Relaxed structures from a DFT study of a free-standing (011) film of 10 cation layers cut from monoclinic (P21/c) HfO2; bare

They can include metastable forms, forms that only their symmetry keeps from distorting, and reference structures, such as a clean host or a free molecule. Many lattices were held, and may come from another functional. Learned potentials proposed many of the starting structures, and made any amorphous part.

A film (20 Hf and 40 O atoms), relaxed in r2SCAN+rVV10:
60
Lattice="5.0868 0 0 0.8486 7.3276 0 0 0 31" pbc="T T F"
O 3.391 0.085 6.986
O 0.771 2.773 7.133
O 1.602 6.275 7.285
Hf 2.095 4.288 7.542
Hf 1.736 0.869 7.614
O 3.995 4.77 8.015
O 2.923 2.481 8.253
Hf 5.008 6.493 8.596
O 0.142 1.008 9.073
Hf 4.658 3.017 9.071
O 1.123 4.555 9.225
O 3.283 7.315 9.365
O 3.501 3.724 10.641
O 5.673 6.439 10.807
Hf 1.279 0.606 10.94
O 0.687 2.656 10.953
Hf 1.738 4.602 11.269
O 3.052 1.19 11.81
O 2.864 6.169 11.887
Hf 4.194 2.762 12.434
O 5.252 4.688 12.731
Hf 4.63 6.731 12.736
O 0.251 0.897 12.853
O 2.453 3.657 13.018
O 2.638 0.041 14.322
O 4.826 2.793 14.482
Hf 1.303 4.288 14.598
O 5.766 6.327 14.616
Hf 0.886 0.923 14.894
O 2.021 2.502 15.525
O 3.06 4.853 15.475
Hf 4.194 6.432 16.105
O 4.401 1.028 16.384
Hf 3.778 3.067 16.402
O 5.342 4.562 16.518
O 2.442 7.314 16.677
O 2.627 3.698 17.981
O 4.829 6.458 18.147
Hf 0.45 0.624 18.264
O 4.915 2.668 18.269
Hf 0.887 4.593 18.566
O 2.217 1.187 19.113
O 2.028 6.166 19.191
Hf 3.342 2.754 19.731
O 4.394 4.7 20.047
Hf 3.801 6.751 20.06
O 4.494 0.916 20.193
O 1.579 3.632 20.359
O 1.798 0.042 21.635
O 3.958 2.801 21.775
Hf 5.51 4.339 21.93
O 4.94 6.349 21.927
Hf 5.161 0.864 22.404
O 2.16 4.875 22.745
O 1.086 2.587 22.986
Hf 3.346 6.488 23.386
Hf 2.987 3.069 23.458
O 3.479 1.082 23.715
O 4.31 4.584 23.867
O 1.69 7.271 24.014
